Relaxed point defects in Ba2In2Si3O10S (Pca21)

Each is one defect in a periodic cell, named by the atoms that it adds and removes. Nearby atoms may have rearranged, and its site needn't be the most stable one. Unless it was free, the lattice is the bulk crystal's, which may come from another functional.

O in place of one In atom (Ba16In15O81S8Si24, charge -2, atomic moments summing to 0.7 μB), relaxed in r2SCAN:
144
Lattice="0 5.3066 -8.8117 0 -5.3066 -8.8117 -23.1236 0 0" pbc="T T T"
S -3.647 -0.05 -16.097
S -15.14 0.088 -16.069
O -20.452 -0.522 -15.024
O -9.157 0.39 -14.751
Ba -6.38 -0.73 -14.534
Ba -18.158 0.752 -14.531
O -11.806 -1.284 -14.023
O -1.139 1.645 -13.904
O -8.874 -2.438 -13.554
Ba -1.957 -0.666 -13.254
Ba -13.706 0.672 -13.22
In -10.087 -0.646 -13.008
Si -16.254 -1.88 -12.752
O -16.221 -0.28 -12.782
O -17.746 -2.5 -12.734
O -4.698 0.402 -12.746
Si -4.675 1.997 -12.74
O -17.558 2.628 -12.639
O -22.675 -1.085 -12.289
O -11.227 0.942 -12.278
O -6.126 -2.578 -12.243
O -6.034 2.723 -12.177
S -20.548 -0.14 -12.089
In -19.648 -2.499 -11.752
O -3.615 -2.783 -11.726
S -8.01 -0.041 -11.695
O -3.476 2.516 -11.688
In -19.488 2.898 -11.71
In -8.109 -2.904 -11.595
In -8.058 2.411 -11.595
O -19.237 0.632 -11.539
O -1.118 -2.89 -11.298
O -12.87 -2.631 -11.33
O -15.493 -2.351 -11.329
O -12.777 2.742 -11.299
O -15.353 2.926 -11.334
O -21.642 -3.266 -11.154
O -10.213 -2.15 -11.207
O -10.15 3.147 -11.189
Si -11.371 -3.308 -11.084
Si -22.804 -2.109 -11.074
Si -11.316 2.003 -11.068
O -0.924 2.46 -11.103
Si -22.715 3.422 -10.947
O -21.362 2.567 -10.745
Si -2.514 -3.335 -10.633
Si -2.367 1.992 -10.562
Si -14.12 -1.973 -10.498
Si -14.038 3.357 -10.461
O -13.955 -0.38 -10.361
O -2.47 0.394 -10.388
Ba -5.111 -0.755 -10.205
Ba -16.763 0.732 -10.201
O -18.713 -2.612 -9.834
O -18.501 2.673 -9.821
O -11.332 -3.986 -9.616
O -7.749 -2.652 -9.551
O -22.835 -1.407 -9.602
O -11.307 1.302 -9.61
O -22.96 4.307 -9.608
O -7.747 2.658 -9.545
O -2.832 -2.406 -9.338
O -2.752 2.895 -9.255
O -14.316 -2.842 -9.138
O -14.227 2.482 -9.108
Ba -20.999 0.653 -8.874
Ba -9.422 -0.614 -8.835
Ba -9.431 4.693 -8.838
Ba -21.043 -4.673 -8.687
In -1.5 -0.699 -8.715
In -13.063 -4.621 -8.581
In -13.061 0.659 -8.609
In -1.592 4.705 -8.609
O -6.906 -4.963 -8.39
Si -18.477 -1.965 -8.356
O -18.449 -0.366 -8.358
O -6.905 0.348 -8.379
Si -6.91 -3.365 -8.349
Si -6.905 1.947 -8.344
O -5.465 2.671 -8.257
Si -18.342 3.283 -8.332
O -18.39 4.881 -8.294
O -5.476 -2.629 -8.237
O -0.395 0.903 -7.97
O -11.878 -0.905 -7.872
O -11.896 4.392 -7.874
O -17.17 -2.706 -7.699
O -17.023 2.576 -7.674
O -0.418 -4.503 -7.605
O -19.782 -2.467 -7.441
O -19.576 2.606 -7.416
In -3.576 -2.906 -7.324
S -3.618 -0.062 -7.315
S -15.136 0.046 -7.311
In -3.584 2.361 -7.302
In -15.118 -2.412 -7.178
In -15.038 2.923 -7.146
O -7.716 -2.909 -6.957
O -1.561 -2.119 -7.046
O -7.717 2.412 -6.954
O -10.301 -2.691 -6.932
O -10.311 2.619 -6.929
O -22.082 2.753 -6.947
O -12.94 -3.142 -6.814
O -12.947 2.166 -6.766
O -1.58 3.006 -6.762
Si -11.792 -1.991 -6.683
Si -0.351 1.913 -6.707
Si -11.796 3.324 -6.67
Si -0.524 -3.31 -6.512
O -22.166 -2.622 -6.547
Si -20.66 3.226 -6.295
Si -9.054 -3.322 -6.093
Si -20.727 -2.007 -6.132
O -20.755 -0.39 -6.054
Si -9.058 1.989 -6.095
O -9.156 0.394 -5.944
Ba -6.366 -0.747 -5.759
Ba -18.03 0.733 -5.779
O -4.351 -2.583 -5.354
O -4.44 2.701 -5.4
O -0.309 1.154 -5.277
O -11.795 -1.315 -5.213
O -15.237 -2.511 -5.103
O -15.366 2.686 -5.09
O -20.41 2.311 -4.962
O -20.087 -2.751 -4.879
O -8.845 -2.442 -4.743
Ba -2.056 -0.928 -4.507
Ba -13.72 0.599 -4.435
In -21.629 0.603 -4.278
In -10.08 -0.653 -4.199
O -4.754 0.391 -3.967
Si -4.77 1.988 -3.977
Si -16.164 -1.899 -3.905
O -16.218 -0.296 -3.904
O -22.732 -0.971 -3.472
O -11.246 0.924 -3.47
S -8.011 -0.046 -2.89
S -19.5 0.097 -2.902
O -2.593 0.389 -1.563
O -13.952 -0.353 -1.507
Ba -5.125 -0.763 -1.386
Ba -16.784 0.725 -1.296

S in place of one Ba atom (Ba15In16O80S9Si24, charge +2), loosely relaxed in r2SCAN:
144
Lattice="0 5.3066 -8.8117 0 -5.3066 -8.8117 -23.1236 0 0" pbc="T T T"
S -3.523 -0.028 -16.116
S -15.15 0.106 -16.139
O -9.101 0.405 -14.79
O -20.754 -0.418 -14.699
Ba -6.363 -0.765 -14.58
O -11.815 -1.178 -14.061
O -0.357 1.27 -14.044
O -20.354 2.402 -13.475
Ba -13.512 0.751 -13.333
Ba -2.182 -0.684 -13.206
S -17.913 0.66 -13.229
In -21.714 0.71 -13.135
In -10.02 -0.625 -13.05
O -16.65 -0.231 -12.882
O -4.676 0.399 -12.79
Si -16.365 -1.968 -12.741
Si -4.699 1.996 -12.749
O -17.557 2.029 -12.514
O -6.116 2.739 -12.475
O -6.111 -2.567 -12.446
O -17.707 -2.71 -12.336
O -11.19 0.928 -12.253
O -22.588 -0.891 -12.204
S -19.284 0.041 -11.805
In -8.045 -2.887 -11.664
S -7.986 -0.024 -11.69
In -8.041 2.42 -11.667
In -19.695 -2.603 -11.619
O -3.719 -2.825 -11.479
O -15.342 -1.983 -11.499
O -3.745 2.478 -11.459
O -15.295 2.666 -11.513
In -19.819 2.971 -11.486
O -12.784 -2.523 -11.422
O -1.172 -2.651 -11.344
O -1.187 2.524 -11.323
O -12.737 2.726 -11.313
O -21.713 -3.185 -11.189
O -10.127 -2.17 -11.209
O -10.102 3.15 -11.194
Si -11.312 -3.288 -11.145
Si -11.256 2.005 -11.052
O -21.71 2.055 -11.141
Si -22.875 3.254 -11.055
Si -22.829 -1.979 -11.036
Si -2.451 -3.299 -10.548
Si -13.982 -1.868 -10.54
Si -2.496 1.974 -10.516
Si -14.059 3.261 -10.549
O -2.447 0.376 -10.358
O -13.875 -0.297 -10.258
Ba -5.194 -0.763 -10.161
Ba -16.57 0.64 -9.792
O -11.366 -4.017 -9.702
O -7.456 -2.543 -9.674
O -18.938 2.387 -9.71
O -7.436 2.777 -9.681
O -19.313 -2.524 -9.587
O -22.82 -1.311 -9.564
O -11.249 1.35 -9.576
O -22.819 3.975 -9.613
O -14.295 -2.879 -9.312
O -2.669 -2.443 -9.187
O -14.304 2.417 -9.182
O -2.669 2.873 -9.176
Ba -9.367 -0.668 -8.821
Ba -9.389 4.636 -8.834
Ba -20.901 -4.657 -8.695
In -13.067 -4.653 -8.683
Ba -21.046 0.615 -8.717
In -1.477 4.667 -8.651
O -18.423 4.822 -8.677
In -1.508 -0.662 -8.622
In -12.965 0.732 -8.541
O -6.877 -4.886 -8.381
O -16.967 -2.506 -8.386
O -6.865 0.428 -8.382
Si -6.861 2.025 -8.351
Si -18.417 3.267 -8.398
Si -6.863 -3.29 -8.349
Si -18.471 -1.918 -8.315
O -18.511 -0.311 -8.266
O -5.453 -2.557 -8.012
O -17.025 2.534 -7.96
O -5.458 2.766 -7.997
O -0.292 -4.387 -7.905
O -11.866 -0.876 -7.872
O -0.349 0.896 -7.852
O -11.93 4.386 -7.94
In -15.121 -2.433 -7.339
S -3.56 -0.042 -7.274
In -3.513 -2.891 -7.241
In -3.52 2.402 -7.234
O -19.458 2.874 -7.159
In -15.076 2.996 -7.248
O -7.872 -2.784 -7.116
S -15.058 0.027 -7.143
O -7.893 2.518 -7.131
O -19.266 -2.485 -6.975
O -13.046 -3.075 -6.856
O -10.428 -2.772 -6.92
O -10.443 2.558 -6.905
O -21.963 2.69 -6.865
O -21.86 -2.675 -6.815
O -1.403 -2.165 -6.811
Si -0.269 -3.326 -6.693
Si -11.845 -1.967 -6.689
O -13.068 2.27 -6.742
O -1.466 3.099 -6.741
Si -11.843 3.381 -6.682
Si -0.31 1.959 -6.639
Si -9.095 -3.303 -6.146
Si -20.556 -2.054 -6.06
Si -9.109 2.005 -6.147
Si -20.662 3.307 -6.115
O -9.13 0.406 -5.987
O -20.651 -0.454 -5.906
Ba -6.367 -0.75 -5.766
Ba -18.009 0.753 -5.786
O -15.556 -2.831 -5.312
O -4.044 -2.563 -5.233
O -11.863 -1.302 -5.207
O -0.292 1.239 -5.183
O -15.699 2.72 -5.225
O -4.073 2.757 -5.237
O -8.888 -2.417 -4.801
O -20.365 2.378 -4.8
O -8.875 2.888 -4.802
Ba -2.182 -0.705 -4.398
Ba -13.641 0.626 -4.413
In -10.063 -0.634 -4.255
In -21.677 0.593 -4.242
Si -16.165 -2.171 -4.011
O -16.545 -0.65 -3.95
O -4.685 0.401 -3.969
Si -4.699 1.998 -3.935
O -11.246 0.965 -3.557
O -22.699 -1.052 -3.494
S -19.529 0.018 -2.91
S -8.024 -0.022 -2.89
O -14.115 -0.443 -1.634
O -2.356 0.409 -1.598
Ba -5.202 -0.747 -1.352
Ba -16.706 0.747 -1.319

S in place of one Ba atom (Ba15In16O80S9Si24, charge -2), loosely relaxed in r2SCAN:
144
Lattice="0 5.3066 -8.8117 0 -5.3066 -8.8117 -23.1236 0 0" pbc="T T T"
S -3.56 -0.029 -16.087
S -15.022 0.083 -16.144
O -20.903 -0.428 -14.839
O -9.085 0.421 -14.771
Ba -6.37 -0.754 -14.556
O -11.807 -1.212 -14.053
S -17.479 -0.4 -14.127
O -0.293 1.284 -14.034
O -8.855 -2.399 -13.599
Ba -2.14 -0.643 -13.229
Ba -13.739 0.741 -13.24
In -21.589 0.615 -13.091
In -10.074 -0.625 -13.045
Si -16.354 -2.069 -12.804
O -4.713 0.421 -12.757
O -16.316 -0.407 -12.741
Si -4.714 2.017 -12.729
O -6.135 -2.556 -12.431
O -6.125 2.759 -12.418
O -17.644 -2.888 -12.263
O -22.84 -0.908 -12.306
O -11.195 0.957 -12.309
O -17.625 2.544 -12.316
In -19.615 -2.41 -11.654
S -7.998 -0.028 -11.686
In -19.577 2.832 -11.674
In -8.065 -2.892 -11.637
In -8.059 2.413 -11.633
O -3.751 -2.806 -11.472
O -15.275 -2.389 -11.525
S -19.723 0.005 -11.538
O -3.728 2.512 -11.478
O -15.263 2.825 -11.441
O -1.195 -2.745 -11.334
O -12.712 -2.526 -11.342
O -1.172 2.561 -11.289
O -12.706 2.746 -11.305
O -21.694 -3.111 -11.216
O -10.089 -2.169 -11.184
O -10.082 3.112 -11.15
Si -11.284 -3.3 -11.102
Si -22.856 -1.977 -11.098
Si -11.274 1.98 -11.064
O -21.668 2.22 -11.132
Si -22.837 3.336 -11.045
Si -14.033 -1.945 -10.561
Si -2.487 -3.308 -10.535
Si -2.481 2.007 -10.515
Si -14.015 3.334 -10.521
O -13.97 -0.34 -10.41
O -2.501 0.409 -10.35
Ba -5.179 -0.75 -10.143
Ba -16.827 0.763 -10.141
O -11.257 -4.026 -9.655
O -19.029 2.43 -9.663
O -19.135 -2.72 -9.619
O -7.453 -2.544 -9.646
O -22.896 -1.28 -9.637
O -11.279 1.25 -9.621
O -7.436 2.767 -9.649
O -22.873 4.038 -9.584
O -14.202 -2.819 -9.208
O -2.717 -2.418 -9.193
O -2.718 2.901 -9.177
O -14.201 2.496 -9.145
Ba -9.418 -0.658 -8.816
Ba -20.975 0.665 -8.787
Ba -9.395 4.641 -8.821
Ba -20.855 -4.626 -8.726
In -13.026 -4.645 -8.672
In -1.503 -0.664 -8.638
In -13.088 0.666 -8.623
In -1.478 4.675 -8.619
O -18.446 4.845 -8.619
O -6.855 -4.884 -8.358
O -6.867 0.424 -8.361
Si -18.432 3.28 -8.396
Si -6.846 -3.287 -8.328
Si -18.448 -1.985 -8.328
O -18.488 -0.379 -8.332
Si -6.849 2.02 -8.326
O -16.96 -2.608 -8.235
O -5.433 -2.555 -8.014
O -17.019 2.542 -8.041
O -5.438 2.752 -7.995
O -0.368 -4.342 -7.911
O -11.86 -0.86 -7.852
O -0.426 0.932 -7.907
O -11.831 4.384 -7.917
S -15.104 0.018 -7.294
S -3.583 -0.035 -7.273
In -3.491 -2.897 -7.226
In -15.15 -2.476 -7.226
In -3.49 2.397 -7.219
In -15.139 2.954 -7.206
O -7.826 -2.792 -7.072
O -7.847 2.518 -7.085
O -19.447 2.856 -7.142
O -19.375 -2.481 -7.045
O -10.38 -2.718 -6.917
O -21.953 -2.556 -6.927
O -10.404 2.542 -6.894
O -21.961 2.634 -6.912
O -13.004 -3.069 -6.768
O -1.463 -2.176 -6.774
Si -0.269 -3.313 -6.675
Si -11.839 -1.95 -6.663
Si -0.298 1.946 -6.661
O -13.039 2.245 -6.744
O -1.464 3.109 -6.74
Si -11.845 3.348 -6.679
Si -9.084 -3.288 -6.125
Si -20.63 -2.005 -6.122
Si -9.087 2.007 -6.121
Si -20.672 3.306 -6.15
O -20.697 -0.397 -5.976
O -9.064 0.411 -5.944
Ba -17.977 0.769 -5.759
Ba -6.371 -0.751 -5.741
O -15.483 -2.654 -5.177
O -4.111 -2.555 -5.239
O -11.795 -1.268 -5.194
O -0.302 1.214 -5.218
O -15.585 2.465 -5.205
O -4.113 2.764 -5.237
O -8.857 -2.405 -4.779
O -20.415 2.419 -4.808
O -20.549 -2.835 -4.741
Ba -2.144 -0.687 -4.405
Ba -13.774 0.62 -4.409
In -10.064 -0.625 -4.217
In -21.621 0.621 -4.227
O -4.71 0.417 -3.957
Si -16.263 -2.011 -3.904
O -16.299 -0.406 -3.947
Si -4.719 2.013 -3.924
O -11.201 0.969 -3.523
O -22.84 -0.897 -3.439
S -19.618 -0.005 -2.876
S -8.005 -0.018 -2.863
O -13.949 -0.37 -1.62
O -2.488 0.403 -1.545
Ba -16.767 0.78 -1.35
Ba -5.177 -0.753 -1.332

S in place of one Ba atom (Ba15In16O80S9Si24, charge +1, atomic moments summing to 0.7 μB), loosely relaxed in r2SCAN:
144
Lattice="0 5.3066 -8.8117 0 -5.3066 -8.8117 -23.1236 0 0" pbc="T T T"
S -3.539 -0.036 -16.088
S -15.142 0.105 -16.124
O -20.774 -0.452 -14.776
O -9.099 0.414 -14.787
Ba -6.361 -0.764 -14.572
O -11.799 -1.179 -14.061
O -0.279 1.268 -14.024
O -8.874 -2.417 -13.608
S -17.642 0.759 -13.565
O -20.419 2.411 -13.507
Ba -13.536 0.711 -13.303
Ba -2.158 -0.671 -13.208
In -21.628 0.614 -13.106
In -10.024 -0.619 -13.047
O -16.549 -0.212 -12.882
O -4.696 0.398 -12.776
Si -16.373 -1.942 -12.746
Si -4.71 1.994 -12.736
O -17.508 2.087 -12.679
O -6.129 2.738 -12.474
O -17.735 -2.677 -12.396
O -6.127 -2.568 -12.446
O -22.729 -0.935 -12.273
O -11.19 0.94 -12.259
In -8.056 -2.887 -11.652
S -19.491 0.039 -11.698
S -7.991 -0.019 -11.683
In -8.053 2.429 -11.658
In -19.705 -2.427 -11.613
O -3.747 -2.832 -11.454
O -15.38 -2.033 -11.469
In -19.774 2.878 -11.539
O -12.799 -2.525 -11.426
O -3.769 2.473 -11.438
O -15.355 2.722 -11.441
O -1.186 -2.73 -11.334
O -1.208 2.55 -11.31
O -12.766 2.723 -11.322
Si -11.329 -3.288 -11.151
O -21.691 -3.158 -11.195
O -10.139 -2.17 -11.211
O -10.121 3.158 -11.19
Si -22.857 -2.001 -11.07
Si -11.279 2.013 -11.056
O -21.723 2.116 -11.111
Si -22.885 3.287 -11.043
Si -2.477 -3.324 -10.529
Si -14.005 -1.871 -10.546
Si -2.504 1.979 -10.505
Si -14.07 3.281 -10.529
O -2.462 0.381 -10.35
O -13.89 -0.293 -10.303
Ba -5.182 -0.757 -10.152
Ba -16.774 -4.514 -10.12
Ba -16.665 0.644 -9.845
O -11.365 -4.022 -9.71
O -7.459 -2.541 -9.661
O -18.872 2.409 -9.722
O -7.442 2.777 -9.673
O -19.156 -2.706 -9.599
O -22.847 -1.304 -9.61
O -11.266 1.349 -9.584
O -22.857 4 -9.593
O -14.271 -2.857 -9.291
O -2.68 -2.448 -9.177
O -14.278 2.44 -9.16
O -2.693 2.869 -9.16
Ba -9.375 -0.659 -8.824
Ba -21.029 0.623 -8.776
Ba -9.395 4.645 -8.832
Ba -20.9 -4.681 -8.713
In -13.076 -4.653 -8.682
In -1.504 -0.678 -8.626
In -12.997 0.723 -8.562
In -1.488 4.657 -8.62
O -18.409 4.823 -8.606
O -6.878 -4.887 -8.376
O -6.872 0.428 -8.378
Si -18.399 3.26 -8.385
Si -6.853 -3.291 -8.342
O -16.93 -2.535 -8.28
Si -18.451 -1.982 -8.309
O -18.531 -0.375 -8.304
Si -6.862 2.024 -8.344
O -5.439 -2.565 -8.013
O -5.458 2.759 -7.986
O -0.312 -4.393 -7.89
O -11.868 -0.876 -7.884
O -0.369 0.882 -7.865
O -17.015 2.518 -7.932
O -11.919 4.392 -7.933
In -15.076 -2.424 -7.311
S -3.567 -0.056 -7.27
In -3.499 -2.901 -7.222
S -15.067 0.044 -7.18
In -3.515 2.387 -7.216
O -19.465 2.82 -7.183
In -15.077 2.987 -7.234
O -7.845 -2.784 -7.096
O -7.887 2.521 -7.121
O -19.279 -2.51 -6.977
O -13.003 -3.098 -6.864
O -10.395 -2.747 -6.938
O -21.874 -2.642 -6.879
O -21.964 2.65 -6.892
O -10.433 2.561 -6.909
O -1.41 -2.188 -6.787
Si -0.25 -3.336 -6.674
Si -11.828 -1.968 -6.701
O -13.056 2.267 -6.729
O -1.465 3.078 -6.733
Si -11.84 3.377 -6.681
Si -0.305 1.933 -6.643
Si -9.083 -3.295 -6.142
Si -20.577 -2.05 -6.083
Si -9.106 2.008 -6.142
Si -20.664 3.273 -6.141
O -9.124 0.409 -5.982
O -20.655 -0.447 -5.931
Ba -6.361 -0.754 -5.758
Ba -18.049 0.749 -5.776
O -15.346 -2.704 -5.239
O -4.05 -2.566 -5.217
O -11.849 -1.297 -5.222
O -0.278 1.216 -5.189
O -15.656 2.729 -5.202
O -4.077 2.75 -5.221
O -8.892 -2.412 -4.793
O -20.371 2.374 -4.806
Ba -2.158 -0.694 -4.39
Ba -13.693 0.619 -4.422
In -10.073 -0.626 -4.251
In -21.642 0.594 -4.229
Si -16.129 -2.105 -3.996
O -16.494 -0.577 -3.961
O -4.7 0.4 -3.959
Si -4.71 1.997 -3.921
O -11.26 0.971 -3.569
O -22.754 -0.989 -3.462
S -19.551 -0.029 -2.889
S -8.029 -0.02 -2.887
O -14.09 -0.422 -1.619
O -2.427 0.385 -1.56
Ba -5.186 -0.747 -1.338

S in place of one Ba atom (Ba15In16O80S9Si24, charge -1, atomic moments summing to 0.7 μB), relaxed in r2SCAN:
144
Lattice="0 5.3066 -8.8117 0 -5.3066 -8.8117 -23.1236 0 0" pbc="T T T"
S -3.545 -0.037 -16.1
S -15.112 0.078 -16.067
O -20.835 -0.439 -14.842
O -9.098 0.414 -14.765
Ba -6.365 -0.761 -14.563
S -17.622 -0.112 -14.054
O -11.83 -1.196 -14.02
O -0.278 1.265 -14.05
O -8.871 -2.404 -13.594
Ba -2.136 -0.651 -13.234
Ba -13.689 0.791 -13.223
In -21.59 0.626 -13.111
In -10.071 -0.624 -13.029
O -16.436 -0.44 -12.868
O -4.702 0.413 -12.767
Si -16.33 -2.113 -12.749
Si -4.703 2.009 -12.737
O -6.134 -2.563 -12.447
O -6.115 2.753 -12.429
O -17.677 -2.847 -12.315
O -22.789 -0.903 -12.298
O -11.203 0.96 -12.279
O -17.6 2.594 -12.26
S -19.545 -0.008 -11.743
S -8 -0.028 -11.681
In -19.576 2.859 -11.67
In -8.063 -2.891 -11.64
In -19.662 -2.447 -11.641
In -8.044 2.413 -11.637
O -3.76 -2.819 -11.46
O -15.289 -2.309 -11.499
O -3.717 2.503 -11.485
O -1.203 -2.719 -11.35
O -15.225 2.841 -11.446
O -12.735 -2.543 -11.333
O -1.156 2.528 -11.299
O -12.676 2.793 -11.279
O -21.707 -3.126 -11.211
O -10.106 -2.187 -11.176
O -21.647 2.177 -11.154
Si -11.296 -3.316 -11.081
Si -22.861 -1.978 -11.098
O -10.062 3.117 -11.143
Si -22.826 3.3 -11.063
Si -11.254 1.997 -11.042
Si -2.483 -3.31 -10.541
Si -14.013 -1.931 -10.526
Si -2.474 1.99 -10.522
Si -13.996 3.352 -10.5
O -13.953 -0.331 -10.383
O -2.492 0.392 -10.356
Ba -5.182 -0.756 -10.147
Ba -16.792 0.797 -10.109
O -19.027 2.429 -9.67
O -7.425 2.77 -9.654
O -11.293 -4.025 -9.626
O -19.14 -2.72 -9.626
O -7.453 -2.545 -9.649
O -22.881 -1.283 -9.638
O -11.266 1.275 -9.595
O -22.854 4.011 -9.607
O -14.233 -2.825 -9.195
O -2.702 -2.43 -9.192
O -2.707 2.887 -9.185
O -14.198 2.48 -9.146
Ba -9.401 -0.672 -8.81
Ba -20.979 0.659 -8.837
Ba -9.409 4.641 -8.811
Ba -20.887 -4.646 -8.734
In -13.062 -4.626 -8.614
In -1.499 -0.669 -8.636
In -13.054 0.674 -8.609
In -1.469 4.658 -8.639
O -18.465 4.832 -8.59
O -6.864 -4.889 -8.364
O -18.486 -0.371 -8.368
O -6.868 0.425 -8.356
Si -18.442 3.264 -8.387
Si -6.852 -3.293 -8.331
O -16.957 -2.597 -8.255
Si -18.447 -1.977 -8.344
Si -6.855 2.021 -8.323
O -5.437 -2.563 -8.01
O -17.017 2.546 -8.035
O -5.448 2.753 -7.974
O -0.351 -4.363 -7.921
O -11.873 -0.886 -7.87
O -0.39 0.912 -7.911
O -11.887 4.406 -7.884
S -15.105 0.045 -7.285
S -3.57 -0.041 -7.275
In -3.492 -2.907 -7.232
In -15.162 -2.441 -7.219
In -3.494 2.398 -7.222
In -15.111 2.936 -7.232
O -7.84 -2.796 -7.079
O -19.354 -2.464 -7.051
O -7.875 2.521 -7.098
O -19.446 2.8 -7.144
O -10.395 -2.733 -6.912
O -21.934 -2.578 -6.934
O -21.96 2.645 -6.919
O -10.43 2.571 -6.88
O -13.021 -3.086 -6.78
O -1.449 -2.189 -6.782
O -1.46 3.092 -6.755
Si -0.262 -3.326 -6.689
Si -11.845 -1.964 -6.67
Si -0.293 1.937 -6.671
O -13.055 2.252 -6.715
Si -11.864 3.369 -6.648
Si -20.664 3.286 -6.155
Si -9.089 -3.295 -6.123
Si -20.622 -2.009 -6.132
Si -9.107 2.014 -6.123
O -20.689 -0.402 -5.984
O -9.104 0.416 -5.957
Ba -17.992 0.734 -5.771
Ba -6.367 -0.755 -5.749
O -15.49 -2.627 -5.17
O -4.096 -2.559 -5.245
O -11.82 -1.275 -5.203
O -0.298 1.212 -5.223
O -15.67 2.519 -5.232
O -4.09 2.758 -5.23
O -8.868 -2.408 -4.779
O -20.415 2.4 -4.81
O -20.519 -2.836 -4.749
Ba -2.147 -0.696 -4.402
Ba -13.74 0.617 -4.42
In -10.069 -0.628 -4.225
In -21.636 0.604 -4.245
O -4.705 0.41 -3.963
Si -16.242 -1.975 -3.884
O -16.268 -0.37 -3.926
Si -4.715 2.006 -3.927
O -22.813 -0.943 -3.466
O -11.227 0.94 -3.494
S -19.612 0.014 -2.879
S -8.006 -0.022 -2.872
O -2.453 0.399 -1.564
O -13.981 -0.355 -1.547
Ba -5.176 -0.757 -1.334
Ba -16.787 0.758 -1.316

S in place of one In atom (Ba16In15O80S9Si24, charge +1), loosely relaxed in r2SCAN:
144
Lattice="0 5.3066 -8.8117 0 -5.3066 -8.8117 -23.1236 0 0" pbc="T T T"
S -3.542 -0.034 -16.095
S -15.146 0.079 -16.068
O -20.584 -0.474 -14.754
O -9.134 0.391 -14.77
Ba -6.359 -0.772 -14.563
Ba -18.088 0.799 -14.524
O -11.855 -1.263 -14.005
O -0.256 1.268 -13.991
O -20.356 2.354 -13.658
Ba -2.12 -0.685 -13.229
Ba -13.712 0.658 -13.206
In -10.064 -0.646 -13.031
In -21.615 0.78 -12.906
O -16.306 -0.403 -12.756
O -4.692 0.374 -12.787
Si -16.286 -2.001 -12.742
Si -4.722 1.971 -12.739
O -6.152 2.704 -12.496
O -17.67 -2.797 -12.411
O -6.093 -2.558 -12.391
O -22.651 -0.998 -12.35
O -11.252 0.905 -12.276
O -17.78 2.76 -12.138
In -19.602 -2.276 -11.715
S -8.022 -0.043 -11.672
S -19.497 0.089 -11.663
In -8.034 -2.907 -11.639
In -8.056 2.399 -11.649
O -3.66 -2.802 -11.522
O -15.256 -2.469 -11.506
O -15.296 2.831 -11.487
O -3.83 2.435 -11.407
O -1.291 2.72 -11.358
S -19.176 3.065 -11.426
O -21.573 -3.217 -11.286
O -1.097 -2.809 -11.349
O -12.706 -2.542 -11.291
O -12.747 2.73 -11.302
O -10.113 3.098 -11.164
O -10.08 -2.21 -11.144
Si -22.772 -2.051 -11.141
O -21.903 2.003 -11.104
Si -11.288 1.969 -11.062
Si -22.878 3.289 -11.073
Si -11.264 -3.327 -11.042
Si -2.432 -3.326 -10.559
Si -14.018 -1.991 -10.517
Si -2.501 2.011 -10.533
Si -14.032 3.313 -10.508
O -2.361 0.413 -10.398
O -14.027 -0.393 -10.338
Ba -5.181 -0.772 -10.166
Ba -16.672 -4.439 -10.113
Ba -16.635 0.629 -10.094
O -18.768 2.784 -9.888
O -19.029 -2.763 -9.724
O -7.435 -2.55 -9.653
O -22.772 -1.377 -9.664
O -7.462 2.755 -9.659
O -11.303 -4.033 -9.587
O -11.303 1.27 -9.602
O -22.848 4.04 -9.627
O -14.275 -2.879 -9.179
O -2.649 -2.441 -9.212
O -14.3 2.41 -9.182
O -2.7 2.87 -9.168
Ba -21.046 0.674 -8.921
Ba -21.028 -4.577 -8.781
Ba -9.391 -0.701 -8.792
Ba -9.389 4.617 -8.8
In -1.458 -0.69 -8.683
In -13.057 -4.643 -8.612
In -13.035 0.654 -8.601
In -1.498 4.653 -8.643
Si -18.463 -1.98 -8.403
O -18.46 -0.379 -8.429
O -6.875 0.404 -8.377
O -6.882 -4.896 -8.349
Si -6.873 -3.299 -8.319
Si -6.867 2 -8.34
Si -18.358 3.407 -8.32
O -18.401 4.98 -8.335
O -17.021 -2.667 -8.08
O -5.469 -2.563 -7.959
O -17.02 2.581 -8.012
O -5.462 2.743 -8.007
O -11.928 -0.94 -7.88
O -0.327 0.874 -7.901
O -11.926 4.394 -7.875
O -0.333 -4.407 -7.845
S -3.54 -0.068 -7.325
O -19.506 2.778 -7.323
In -3.509 -2.896 -7.227
O -19.45 -2.478 -7.169
In -15.125 -2.406 -7.2
S -15.106 0.039 -7.225
In -3.528 2.372 -7.24
In -15.051 2.946 -7.226
O -7.919 -2.798 -7.11
O -7.869 2.493 -7.094
O -10.481 -2.78 -6.862
O -21.994 -2.523 -6.905
O -10.417 2.566 -6.895
O -21.987 2.709 -6.884
O -1.475 -2.216 -6.762
O -13.037 2.217 -6.765
O -1.483 3.058 -6.766
O -13.112 -3.055 -6.686
Si -0.307 1.933 -6.68
Si -11.844 3.346 -6.654
Si -0.29 -3.335 -6.633
Si -11.885 -1.954 -6.626
Si -20.645 3.257 -6.169
Si -9.132 -3.317 -6.121
Si -20.655 -2.032 -6.117
Si -9.1 1.993 -6.122
O -9.131 0.395 -5.963
O -20.615 -0.426 -5.9
Ba -6.354 -0.777 -5.758
Ba -17.943 0.772 -5.829
O -15.69 2.581 -5.262
O -4.116 2.748 -5.261
O -15.967 -2.708 -5.207
O -4.054 -2.571 -5.204
O -11.862 -1.214 -5.188
O -0.295 1.214 -5.23
O -20.286 2.293 -4.878
O -8.907 -2.43 -4.779
O -8.878 2.874 -4.774
Ba -2.166 -0.684 -4.402
Ba -13.668 0.756 -4.396
In -21.657 0.615 -4.291
In -10.065 -0.638 -4.219
O -4.692 0.409 -3.957
Si -16.26 -1.888 -3.862
O -16.289 -0.316 -3.899
Si -4.69 2.006 -3.93
O -22.684 -0.966 -3.482
O -11.225 0.923 -3.448
S -8.008 -0.044 -2.871
S -19.391 -0.247 -2.707
O -2.439 0.385 -1.569
O -14.033 -0.4 -1.529
Ba -5.193 -0.759 -1.329
